Relaxed structures from a DFT study of Ta in place of Al at the 180° domain wall on (10-10) in wurtzite AlN

They can include metastable forms and reference structures, such as a clean host or a free molecule. Learned potentials proposed many of the starting structures, and made any amorphous part.

The defect with the wall at one place (Al215N216Ta, charge +2), relaxed in r2SCAN+rVV10:
432
Lattice="14.9181 0 0 0 12.4148 0 -0.0006 1.5534 24.2525" pbc="T T T"
N 2.724 2.243 0.942
Al 4.644 2.243 0.945
N 7.696 2.243 0.942
Al 9.615 2.243 0.946
N 12.668 2.243 0.943
Al 14.588 2.243 0.944
N 2.724 5.346 0.941
Al 4.644 5.346 0.945
N 7.696 5.346 0.942
Al 9.615 5.346 0.946
N 12.668 5.346 0.942
Al 14.588 5.346 0.943
N 2.724 8.45 0.942
Al 4.644 8.45 0.945
N 7.696 8.45 0.942
Al 9.615 8.45 0.946
N 12.668 8.45 0.942
Al 14.588 8.449 0.944
N 2.724 11.554 0.942
Al 4.644 11.554 0.945
N 7.696 11.554 0.942
Al 9.615 11.554 0.946
N 12.668 11.554 0.943
Al 14.588 11.554 0.944
N 0.254 0.691 1.812
Al 2.142 0.691 1.799
N 5.227 0.691 1.814
Al 7.114 0.691 1.801
N 10.199 0.691 1.817
Al 12.086 0.691 1.801
N 0.254 3.795 1.812
Al 2.142 3.795 1.799
N 5.227 3.795 1.814
Al 7.115 3.795 1.802
N 10.199 3.794 1.817
Al 12.086 3.795 1.801
N 0.254 6.898 1.812
Al 2.142 6.898 1.799
N 5.227 6.898 1.814
Al 7.115 6.898 1.802
N 10.199 6.898 1.817
Al 12.086 6.898 1.801
N 0.254 10.002 1.812
Al 2.142 10.002 1.799
N 5.227 10.002 1.814
Al 7.114 10.002 1.801
N 10.199 10.002 1.817
Al 12.086 10.002 1.801
N 2.733 0.691 3.602
Al 4.629 0.692 3.602
N 7.705 0.691 3.604
Al 9.599 0.691 3.605
N 12.678 0.691 3.605
Al 14.573 0.692 3.598
N 2.734 3.796 3.601
Al 4.629 3.796 3.602
N 7.705 3.795 3.605
Al 9.6 3.795 3.605
N 12.678 3.795 3.604
Al 14.573 3.797 3.599
N 2.734 6.897 3.601
Al 4.629 6.897 3.602
N 7.705 6.898 3.604
Al 9.6 6.898 3.605
N 12.678 6.898 3.604
Al 14.573 6.896 3.599
N 2.733 10.002 3.602
Al 4.629 10.001 3.602
N 7.705 10.002 3.604
Al 9.599 10.002 3.605
N 12.678 10.002 3.605
Al 14.573 10.001 3.598
N 0.248 2.244 4.492
Al 2.147 2.245 4.485
N 5.219 2.243 4.497
Al 7.117 2.243 4.491
N 10.191 2.242 4.502
Al 12.088 2.244 4.488
N 0.247 5.346 4.498
Al 2.147 5.347 4.488
N 5.219 5.346 4.498
Al 7.118 5.346 4.492
N 10.192 5.346 4.502
Al 12.089 5.346 4.491
N 0.248 8.449 4.492
Al 2.147 8.448 4.485
N 5.219 8.45 4.497
Al 7.117 8.449 4.491
Al 12.088 8.449 4.488
N 10.191 8.451 4.502
N 0.247 11.554 4.493
Al 2.147 11.554 4.484
N 5.218 11.554 4.497
Al 7.117 11.554 4.489
N 10.191 11.554 4.503
Al 12.088 11.554 4.487
N 2.732 2.246 6.287
Al 4.631 2.247 6.281
N 7.702 2.243 6.293
Al 9.598 2.245 6.286
N 12.678 2.244 6.292
Al 14.574 2.253 6.269
N 2.732 5.347 6.289
Al 4.63 5.347 6.283
N 7.704 5.347 6.292
Al 9.6 5.347 6.287
N 12.679 5.347 6.293
Al 14.575 5.347 6.281
N 2.732 8.447 6.287
Al 4.631 8.446 6.281
Al 9.598 8.448 6.286
N 12.678 8.45 6.292
Al 14.574 8.44 6.269
N 7.702 8.45 6.293
N 2.731 11.554 6.289
Al 4.631 11.554 6.28
N 7.701 11.554 6.292
Al 9.595 11.554 6.285
N 12.676 11.554 6.293
Al 14.572 11.554 6.269
N 0.249 0.694 7.17
Al 2.151 0.696 7.162
N 5.214 0.692 7.184
Al 7.111 0.692 7.175
N 10.186 0.69 7.193
Al 12.078 0.695 7.164
N 0.246 3.794 7.187
Al 2.146 3.797 7.175
N 5.216 3.795 7.187
Al 7.114 3.796 7.179
N 10.19 3.794 7.19
Al 12.085 3.797 7.177
N 0.246 6.9 7.187
Al 2.146 6.896 7.175
N 5.216 6.898 7.187
Al 7.114 6.897 7.179
N 10.19 6.899 7.19
Al 12.085 6.896 7.177
N 0.249 9.999 7.17
Al 2.151 9.997 7.162
N 5.214 10.002 7.184
Al 7.111 10.001 7.175
N 10.186 10.003 7.193
Al 12.078 9.998 7.164
Al 14.563 0.746 8.918
Al 14.563 9.947 8.918
N 2.73 0.7 8.972
Al 4.638 0.703 8.966
N 7.689 0.689 8.981
Al 9.582 0.697 8.974
N 12.679 0.69 8.98
N 2.729 3.796 8.978
Al 4.631 3.8 8.972
N 7.7 3.795 8.98
Al 9.597 3.798 8.975
N 12.679 3.793 8.98
Al 14.575 3.807 8.967
N 2.729 6.897 8.978
Al 4.631 6.893 8.972
N 7.7 6.899 8.98
Al 9.597 6.895 8.975
N 12.679 6.901 8.98
Al 14.575 6.886 8.967
N 2.73 9.993 8.972
Al 4.638 9.99 8.966
N 7.688 10.005 8.981
Al 9.582 9.997 8.974
N 12.679 10.003 8.98
N 0.266 11.554 9.816
Al 2.224 11.554 9.83
Al 12.042 11.554 9.805
N 0.246 2.239 9.879
N 5.211 2.246 9.875
Al 7.106 2.247 9.864
N 10.182 2.24 9.878
Al 2.151 2.253 9.864
Al 12.069 2.252 9.86
N 0.246 5.347 9.88
Al 2.145 5.347 9.867
N 5.214 5.347 9.877
Al 7.11 5.347 9.867
N 10.189 5.347 9.877
Al 12.08 5.347 9.864
Al 2.151 8.441 9.864
N 5.211 8.448 9.875
Al 7.106 8.446 9.864
Al 12.069 8.442 9.86
N 0.246 8.454 9.879
N 10.182 8.453 9.878
N 5.186 11.554 9.878
Al 7.094 11.554 9.864
N 10.178 11.554 9.881
N 7.694 2.24 11.665
Al 9.578 2.248 11.672
N 12.689 2.242 11.661
N 2.74 2.255 11.663
Al 4.638 2.26 11.67
Al 14.563 2.318 11.656
N 2.742 5.347 11.663
Al 4.633 5.347 11.675
N 7.708 5.347 11.663
Al 9.593 5.347 11.672
N 12.685 5.347 11.661
Al 14.571 5.347 11.675
N 2.74 8.438 11.663
Al 4.638 8.434 11.67
Al 9.578 8.445 11.672
Al 14.563 8.375 11.656
N 7.694 8.454 11.665
N 12.689 8.451 11.661
N 2.681 11.554 11.671
Al 4.627 11.554 11.674
N 7.683 11.554 11.664
Al 9.567 11.554 11.675
N 12.688 11.554 11.665
Ta 14.637 11.554 11.678
N 0.245 3.808 12.548
Al 2.169 3.808 12.545
N 5.206 3.798 12.546
Al 7.127 3.799 12.538
N 10.177 3.792 12.537
Al 12.089 3.805 12.537
N 0.245 6.886 12.548
Al 2.169 6.886 12.545
N 5.206 6.896 12.546
Al 7.127 6.895 12.538
N 10.177 6.902 12.537
Al 12.089 6.888 12.537
N 5.167 10.002 12.55
Al 7.107 10 12.536
N 10.17 10.006 12.536
N 5.167 13.106 12.55
Al 7.107 13.109 12.536
N 10.17 13.103 12.536
N 0.263 9.944 12.575
Al 2.267 9.967 12.577
Al 12.053 9.953 12.553
Al 2.267 13.142 12.577
N 0.264 13.164 12.575
Al 12.053 13.156 12.553
Al 0.34 3.804 14.434
N 2.256 3.795 14.417
Al 5.314 3.799 14.428
N 7.231 3.796 14.412
Al 10.274 3.796 14.423
N 12.2 3.794 14.406
Al 0.339 6.89 14.434
N 2.256 6.899 14.417
Al 5.314 6.895 14.428
N 7.231 6.898 14.412
Al 10.274 6.898 14.423
N 12.2 6.9 14.406
N 2.269 10 14.431
Al 5.311 9.999 14.437
N 7.224 10.002 14.407
Al 10.264 10.004 14.431
N 12.201 10.004 14.404
N 2.269 13.109 14.431
Al 5.311 13.11 14.437
N 7.224 13.107 14.407
Al 10.264 13.105 14.431
N 12.201 13.105 14.404
Al 0.375 9.982 14.502
Al 0.375 13.127 14.502
N 4.729 2.247 15.293
Al 7.807 2.246 15.283
N 9.696 2.242 15.286
Al 12.776 2.249 15.285
Al 2.852 2.262 15.304
N 14.669 2.252 15.297
Al 2.842 5.347 15.291
N 4.726 5.347 15.291
Al 7.81 5.347 15.284
N 9.699 5.347 15.286
Al 12.777 5.347 15.282
N 14.667 5.347 15.292
Al 2.852 8.433 15.304
N 4.729 8.448 15.293
Al 7.807 8.449 15.283
Al 12.776 8.445 15.285
N 14.669 8.442 15.297
N 9.696 8.452 15.286
Al 2.857 11.555 15.311
N 4.73 11.555 15.295
Al 7.802 11.555 15.282
N 9.693 11.554 15.288
Al 12.774 11.555 15.284
N 14.676 11.555 15.277
N 2.243 2.245 17.082
Al 5.328 2.245 17.096
N 7.22 2.243 17.075
Al 10.293 2.245 17.09
N 12.19 2.244 17.073
Al 0.349 2.253 17.106
Al 0.348 5.347 17.095
N 2.244 5.347 17.078
Al 5.325 5.347 17.092
N 7.219 5.347 17.076
Al 10.293 5.347 17.088
N 12.189 5.347 17.073
Al 0.349 8.442 17.106
N 2.243 8.45 17.082
Al 5.328 8.449 17.096
Al 10.293 8.45 17.09
N 7.221 8.452 17.075
N 12.19 8.451 17.073
Al 0.348 11.555 17.108
N 2.241 11.555 17.082
Al 5.329 11.555 17.099
N 7.22 11.555 17.075
Al 10.293 11.555 17.092
N 12.192 11.555 17.07
Al 2.834 3.799 17.983
N 4.731 3.796 17.974
Al 7.806 3.796 17.976
N 9.704 3.796 17.971
Al 12.773 3.797 17.977
N 14.672 3.799 17.977
Al 2.834 6.896 17.983
N 4.731 6.899 17.974
Al 7.806 6.898 17.976
N 9.704 6.899 17.971
Al 12.773 6.897 17.977
N 14.672 6.896 17.977
Al 2.834 10 17.984
N 4.731 10.003 17.974
Al 7.807 10.002 17.977
N 9.706 10.003 17.971
Al 12.773 10.001 17.977
N 14.674 10.001 17.971
Al 2.834 13.109 17.985
N 4.731 13.107 17.974
Al 7.807 13.107 17.977
N 9.706 13.107 17.971
Al 12.773 13.108 17.977
N 14.674 13.108 17.971
Al 0.344 3.797 19.777
N 2.242 3.796 19.767
Al 5.319 3.796 19.774
N 7.217 3.796 19.764
Al 10.289 3.796 19.772
N 12.188 3.796 19.764
Al 0.344 6.898 19.777
N 2.242 6.899 19.767
Al 5.319 6.899 19.774
N 7.217 6.899 19.764
Al 10.289 6.899 19.772
N 12.188 6.899 19.764
Al 0.344 10.002 19.776
N 2.242 10.003 19.766
Al 5.319 10.003 19.775
N 7.217 10.003 19.763
Al 10.29 10.003 19.773
N 12.189 10.003 19.763
Al 0.344 13.108 19.777
N 2.242 13.107 19.767
Al 5.319 13.107 19.775
N 7.217 13.107 19.763
Al 10.29 13.107 19.773
N 12.189 13.106 19.763
Al 2.835 2.245 20.66
N 4.73 2.244 20.66
Al 7.808 2.244 20.658
N 9.703 2.244 20.659
Al 12.778 2.244 20.658
N 14.674 2.244 20.66
Al 2.835 5.347 20.661
N 4.73 5.347 20.66
Al 7.808 5.348 20.658
N 9.702 5.347 20.659
Al 12.778 5.348 20.659
N 14.673 5.348 20.662
Al 2.835 8.45 20.66
N 4.73 8.451 20.66
Al 7.808 8.451 20.658
N 9.703 8.451 20.659
Al 12.778 8.451 20.658
N 14.674 8.451 20.66
Al 2.835 11.555 20.66
N 4.73 11.555 20.66
Al 7.808 11.555 20.658
N 9.703 11.555 20.659
Al 12.779 11.555 20.658
N 14.674 11.555 20.659
N 2.235 2.244 22.449
N 7.209 2.244 22.448
N 12.181 2.244 22.448
N 2.236 5.348 22.45
N 7.21 5.348 22.448
N 12.18 5.348 22.448
N 2.236 8.451 22.449
N 7.21 8.451 22.448
N 12.181 8.451 22.448
N 2.236 11.555 22.449
N 7.209 11.555 22.448
N 12.181 11.555 22.448
Al 0.348 2.244 22.462
Al 5.322 2.244 22.461
Al 10.293 2.244 22.461
Al 0.348 5.348 22.462
Al 5.322 5.348 22.461
Al 10.293 5.348 22.461
Al 0.348 8.451 22.461
Al 5.322 8.451 22.461
Al 10.293 8.451 22.461
Al 0.348 11.555 22.461
Al 5.322 11.555 22.461
Al 10.293 11.555 22.461
Al 2.82 3.796 23.317
N 4.74 3.796 23.321
Al 7.793 3.796 23.317
N 9.713 3.796 23.322
Al 12.764 3.796 23.316
N 14.684 3.796 23.321
Al 2.821 6.9 23.316
N 4.74 6.9 23.32
Al 7.793 6.899 23.317
N 9.713 6.9 23.322
Al 12.764 6.899 23.316
N 14.684 6.9 23.32
Al 2.82 10.003 23.316
N 4.74 10.003 23.32
Al 7.793 10.003 23.317
N 9.713 10.003 23.322
Al 12.764 10.003 23.316
N 14.684 10.003 23.32
Al 2.82 13.107 23.316
N 4.74 13.107 23.321
Al 7.793 13.107 23.317
N 9.713 13.107 23.322
Al 12.764 13.107 23.316
N 14.684 13.107 23.32

The defect with the wall at one place (Al215N216Ta, charge +2), relaxed in r2SCAN+rVV10:
432
Lattice="14.9181 0 0 0 12.4148 0 -0.0006 1.5534 24.2525" pbc="T T T"
N 2.725 2.243 0.941
Al 4.645 2.243 0.945
N 7.697 2.242 0.943
Al 9.616 2.243 0.947
N 12.669 2.243 0.942
Al 14.589 2.243 0.944
N 2.725 5.346 0.94
Al 4.645 5.346 0.945
N 7.697 5.346 0.942
Al 9.616 5.346 0.947
N 12.669 5.346 0.942
Al 14.589 5.346 0.943
N 2.725 8.45 0.941
Al 4.645 8.45 0.945
N 7.697 8.45 0.942
Al 9.616 8.45 0.947
N 12.669 8.45 0.942
Al 14.589 8.449 0.944
N 2.725 11.554 0.941
Al 4.645 11.554 0.945
N 7.697 11.554 0.942
Al 9.616 11.554 0.947
N 12.669 11.554 0.942
Al 14.589 11.553 0.943
N 0.255 0.691 1.812
Al 2.143 0.691 1.799
N 5.228 0.691 1.814
Al 7.115 0.691 1.801
N 10.2 0.691 1.817
Al 12.087 0.691 1.801
N 0.255 3.795 1.812
Al 2.143 3.795 1.799
N 5.228 3.795 1.814
Al 7.116 3.794 1.802
N 10.2 3.794 1.817
Al 12.087 3.795 1.801
N 0.255 6.898 1.812
Al 2.143 6.898 1.799
N 5.228 6.898 1.814
Al 7.116 6.898 1.802
N 10.2 6.898 1.817
Al 12.087 6.898 1.801
N 0.255 10.002 1.812
Al 2.143 10.001 1.798
N 5.228 10.002 1.814
Al 7.115 10.002 1.801
N 10.2 10.002 1.817
Al 12.087 10.002 1.801
N 2.733 0.691 3.602
Al 4.629 0.692 3.602
N 7.705 0.691 3.605
Al 9.599 0.691 3.605
N 12.678 0.691 3.605
Al 14.573 0.692 3.598
N 2.734 3.796 3.601
Al 4.629 3.796 3.602
N 7.706 3.795 3.605
Al 9.6 3.795 3.606
N 12.679 3.795 3.605
Al 14.573 3.797 3.599
N 2.734 6.897 3.601
Al 4.629 6.897 3.602
N 7.706 6.898 3.605
Al 9.6 6.898 3.606
N 12.679 6.898 3.605
Al 14.573 6.896 3.599
N 2.733 10.001 3.602
Al 4.629 10.001 3.602
N 7.705 10.002 3.605
Al 9.599 10.002 3.605
N 12.678 10.002 3.605
Al 14.573 10.001 3.598
N 0.248 2.244 4.492
Al 2.148 2.245 4.484
N 5.219 2.243 4.497
Al 7.118 2.243 4.491
N 10.191 2.242 4.503
Al 12.088 2.244 4.489
N 0.247 5.346 4.498
Al 2.147 5.346 4.488
N 5.22 5.346 4.498
Al 7.118 5.346 4.492
N 10.192 5.346 4.502
Al 12.09 5.346 4.492
N 0.248 8.448 4.492
Al 2.148 8.448 4.484
N 5.219 8.45 4.497
Al 7.118 8.449 4.491
Al 12.088 8.449 4.489
N 10.191 8.45 4.503
N 0.247 11.554 4.493
Al 2.147 11.554 4.484
N 5.218 11.554 4.497
Al 7.117 11.554 4.49
N 10.191 11.554 4.503
Al 12.088 11.554 4.488
N 2.732 2.247 6.286
Al 4.631 2.247 6.28
N 7.702 2.243 6.293
Al 9.597 2.245 6.286
N 12.678 2.243 6.293
Al 14.574 2.253 6.268
N 2.732 5.346 6.289
Al 4.63 5.346 6.283
N 7.704 5.346 6.293
Al 9.6 5.346 6.287
N 12.678 5.346 6.294
Al 14.575 5.346 6.281
N 2.732 8.447 6.286
Al 4.631 8.446 6.28
Al 9.597 8.448 6.286
N 12.678 8.45 6.293
Al 14.574 8.44 6.268
N 7.702 8.45 6.293
N 2.731 11.554 6.288
Al 4.631 11.554 6.28
N 7.701 11.554 6.292
Al 9.595 11.554 6.285
N 12.676 11.554 6.294
Al 14.572 11.554 6.268
N 0.249 0.694 7.169
Al 2.151 0.696 7.161
N 5.214 0.692 7.183
Al 7.112 0.692 7.177
N 10.186 0.69 7.194
Al 12.078 0.695 7.166
N 0.245 3.794 7.187
Al 2.146 3.797 7.175
N 5.216 3.795 7.186
Al 7.114 3.796 7.181
N 10.19 3.794 7.191
Al 12.085 3.797 7.179
N 0.245 6.899 7.187
Al 2.146 6.896 7.175
N 5.216 6.898 7.186
Al 7.114 6.897 7.181
N 10.19 6.899 7.191
Al 12.085 6.896 7.179
N 0.249 9.999 7.169
Al 2.151 9.997 7.161
N 5.214 10.001 7.183
Al 7.112 10.001 7.177
N 10.186 10.003 7.194
Al 12.078 9.998 7.166
Al 14.561 0.747 8.915
Al 14.561 9.946 8.915
N 2.729 0.701 8.969
Al 4.637 0.703 8.964
N 7.688 0.688 8.982
Al 9.581 0.696 8.973
N 12.679 0.69 8.981
N 2.728 3.797 8.976
Al 4.629 3.8 8.97
N 7.7 3.794 8.981
Al 9.595 3.798 8.974
N 12.677 3.793 8.982
Al 14.573 3.807 8.966
N 2.728 6.897 8.976
Al 4.629 6.893 8.97
N 7.7 6.899 8.981
Al 9.595 6.896 8.974
N 12.677 6.901 8.982
Al 14.573 6.886 8.966
N 2.729 9.992 8.969
Al 4.637 9.99 8.964
N 7.688 10.005 8.982
Al 9.581 9.997 8.973
N 12.679 10.003 8.981
N 0.266 11.554 9.812
Al 2.226 11.554 9.828
Al 12.046 11.554 9.811
N 0.244 2.239 9.879
N 5.21 2.246 9.874
Al 7.108 2.247 9.87
N 10.182 2.24 9.879
Al 2.152 2.254 9.866
Al 12.071 2.251 9.867
N 0.244 5.347 9.881
Al 2.146 5.347 9.871
N 5.213 5.347 9.876
Al 7.111 5.347 9.872
N 10.188 5.347 9.877
Al 12.081 5.347 9.871
Al 2.152 8.44 9.866
N 5.21 8.447 9.874
Al 7.108 8.446 9.87
Al 12.071 8.442 9.867
N 0.244 8.454 9.879
N 10.182 8.453 9.879
N 5.184 11.554 9.877
Al 7.095 11.554 9.87
N 10.18 11.554 9.882
N 7.688 2.24 11.669
Al 9.582 2.248 11.667
N 12.679 2.241 11.668
N 2.73 2.255 11.663
Al 4.639 2.257 11.665
Al 14.563 2.319 11.652
N 2.732 5.347 11.665
Al 4.634 5.347 11.668
N 7.699 5.347 11.668
Al 9.595 5.347 11.667
N 12.678 5.347 11.667
Al 14.574 5.347 11.67
N 2.73 8.439 11.663
Al 4.639 8.436 11.665
Al 9.582 8.445 11.667
Al 14.562 8.375 11.652
N 7.688 8.453 11.669
N 12.679 8.452 11.668
N 2.664 11.554 11.669
Al 4.627 11.554 11.67
N 7.679 11.554 11.668
Al 9.572 11.554 11.67
N 12.692 11.554 11.669
Ta 14.641 11.554 11.671
N 0.25 3.806 12.575
Al 2.15 3.808 12.568
N 5.214 3.797 12.568
Al 7.109 3.799 12.563
N 10.185 3.792 12.563
Al 12.073 3.806 12.565
N 0.25 6.888 12.575
Al 2.15 6.886 12.568
N 5.214 6.897 12.568
Al 7.109 6.895 12.563
N 10.185 6.902 12.563
Al 12.073 6.887 12.565
N 0.268 9.947 12.6
Al 2.226 9.964 12.586
N 5.186 10.003 12.565
Al 7.093 10 12.562
N 10.18 10.007 12.562
Al 12.045 9.951 12.591
Al 2.226 13.144 12.586
N 5.186 13.105 12.565
Al 7.093 13.108 12.562
N 10.18 13.102 12.562
N 0.268 13.162 12.6
Al 12.045 13.158 12.591
N 12.685 3.794 14.35
N 12.685 6.9 14.35
N 7.697 10.003 14.349
N 7.697 13.106 14.349
N 2.74 3.796 14.355
Al 4.631 3.799 14.372
N 7.708 3.795 14.353
Al 9.593 3.797 14.369
Al 14.571 3.805 14.38
N 2.74 6.898 14.355
Al 4.631 6.895 14.372
N 7.708 6.899 14.353
Al 9.593 6.897 14.369
Al 14.571 6.889 14.38
N 2.741 9.999 14.369
Al 4.637 9.999 14.385
Al 9.581 10.002 14.374
N 12.688 10.003 14.351
N 2.741 13.11 14.369
Al 4.637 13.11 14.385
Al 9.58 13.107 14.374
N 12.687 13.106 14.351
Al 14.559 9.98 14.456
Al 14.559 13.129 14.456
N 5.207 2.247 15.233
Al 7.126 2.248 15.23
N 10.179 2.241 15.224
N 0.244 2.258 15.242
Al 2.169 2.256 15.245
Al 12.09 2.255 15.235
N 0.24 5.347 15.235
Al 2.162 5.347 15.236
N 5.209 5.347 15.232
Al 7.129 5.347 15.23
N 10.182 5.347 15.225
Al 12.098 5.347 15.229
N 0.244 8.436 15.242
Al 2.169 8.438 15.245
N 5.207 8.447 15.233
Al 7.126 8.446 15.23
Al 12.09 8.439 15.235
N 10.179 8.453 15.224
N 0.243 11.554 15.226
Al 2.173 11.554 15.244
N 5.203 11.554 15.235
Al 7.124 11.554 15.231
N 10.175 11.554 15.224
Al 12.082 11.555 15.233
N 2.26 2.245 17.11
Al 5.312 2.245 17.119
N 7.231 2.244 17.1
Al 10.276 2.244 17.115
N 12.2 2.244 17.098
Al 0.343 2.251 17.133
Al 0.338 5.347 17.122
N 2.258 5.347 17.105
Al 5.312 5.347 17.116
N 7.231 5.347 17.101
Al 10.279 5.347 17.113
N 12.202 5.347 17.098
Al 0.343 8.444 17.133
N 2.26 8.45 17.11
Al 5.312 8.449 17.119
N 7.231 8.451 17.1
Al 10.276 8.451 17.115
N 12.2 8.451 17.098
Al 0.344 11.555 17.132
N 2.257 11.555 17.106
Al 5.313 11.555 17.122
N 7.231 11.555 17.1
Al 10.275 11.555 17.117
N 12.201 11.555 17.095
Al 2.843 3.799 17.978
N 4.728 3.796 17.978
Al 7.811 3.796 17.971
N 9.698 3.796 17.974
Al 12.781 3.797 17.971
N 14.669 3.798 17.98
Al 2.843 6.896 17.978
N 4.728 6.898 17.978
Al 7.811 6.898 17.971
N 9.698 6.899 17.974
Al 12.781 6.898 17.971
N 14.669 6.897 17.98
Al 2.843 10.001 17.978
N 4.728 10.003 17.977
Al 7.81 10.002 17.971
N 9.698 10.003 17.974
Al 12.779 10.002 17.971
N 14.67 10.002 17.973
Al 2.843 13.108 17.978
N 4.728 13.107 17.977
Al 7.81 13.107 17.971
N 9.698 13.106 17.974
Al 12.78 13.107 17.971
N 14.67 13.107 17.973
Al 0.349 3.797 19.782
N 2.245 3.796 19.767
Al 5.324 3.796 19.779
N 7.219 3.796 19.764
Al 10.294 3.796 19.776
N 12.19 3.796 19.763
Al 0.349 6.898 19.782
N 2.245 6.899 19.767
Al 5.324 6.899 19.779
N 7.219 6.899 19.764
Al 10.294 6.899 19.776
N 12.19 6.899 19.763
Al 0.349 10.002 19.78
N 2.244 10.003 19.765
Al 5.324 10.003 19.78
N 7.219 10.003 19.764
Al 10.294 10.003 19.777
N 12.19 10.003 19.762
Al 0.349 13.107 19.781
N 2.244 13.107 19.765
Al 5.324 13.107 19.78
N 7.219 13.107 19.764
Al 10.294 13.107 19.777
N 12.19 13.106 19.762
Al 2.836 2.244 20.659
N 4.732 2.244 20.66
Al 7.809 2.244 20.657
N 9.705 2.244 20.659
Al 12.779 2.244 20.656
N 14.676 2.244 20.66
Al 2.837 5.348 20.66
N 4.732 5.347 20.661
Al 7.809 5.348 20.657
N 9.704 5.347 20.659
Al 12.779 5.347 20.657
N 14.675 5.347 20.662
Al 2.836 8.451 20.658
N 4.732 8.451 20.66
Al 7.809 8.451 20.657
N 9.705 8.451 20.659
Al 12.779 8.451 20.656
N 14.676 8.451 20.659
Al 2.836 11.555 20.659
N 4.732 11.555 20.66
Al 7.809 11.555 20.657
N 9.705 11.555 20.659
Al 12.779 11.555 20.656
N 14.676 11.555 20.658
N 2.237 2.244 22.449
N 7.211 2.244 22.448
N 12.182 2.244 22.448
N 2.237 5.348 22.45
N 7.211 5.348 22.448
N 12.182 5.348 22.448
N 2.237 8.451 22.448
N 7.211 8.451 22.448
N 12.182 8.451 22.447
N 2.237 11.555 22.449
N 7.211 11.555 22.448
N 12.183 11.555 22.447
Al 0.35 2.244 22.462
Al 5.324 2.244 22.462
Al 10.295 2.244 22.462
Al 0.35 5.348 22.463
Al 5.324 5.348 22.462
Al 10.295 5.348 22.462
Al 0.35 8.451 22.462
Al 5.324 8.451 22.462
Al 10.295 8.451 22.462
Al 0.35 11.555 22.462
Al 5.324 11.555 22.462
Al 10.295 11.555 22.462
Al 2.822 3.796 23.316
N 4.741 3.796 23.321
Al 7.794 3.796 23.317
N 9.714 3.796 23.322
Al 12.765 3.796 23.316
N 14.685 3.795 23.321
Al 2.822 6.9 23.316
N 4.741 6.9 23.32
Al 7.794 6.899 23.317
N 9.714 6.899 23.322
Al 12.765 6.899 23.316
N 14.685 6.9 23.32
Al 2.822 10.003 23.316
N 4.741 10.003 23.32
Al 7.794 10.003 23.317
N 9.714 10.003 23.322
Al 12.765 10.003 23.316
N 14.685 10.003 23.32
Al 2.821 13.107 23.316
N 4.741 13.107 23.321
Al 7.794 13.107 23.317
N 9.714 13.107 23.322
Al 12.765 13.107 23.316
N 14.685 13.107 23.32
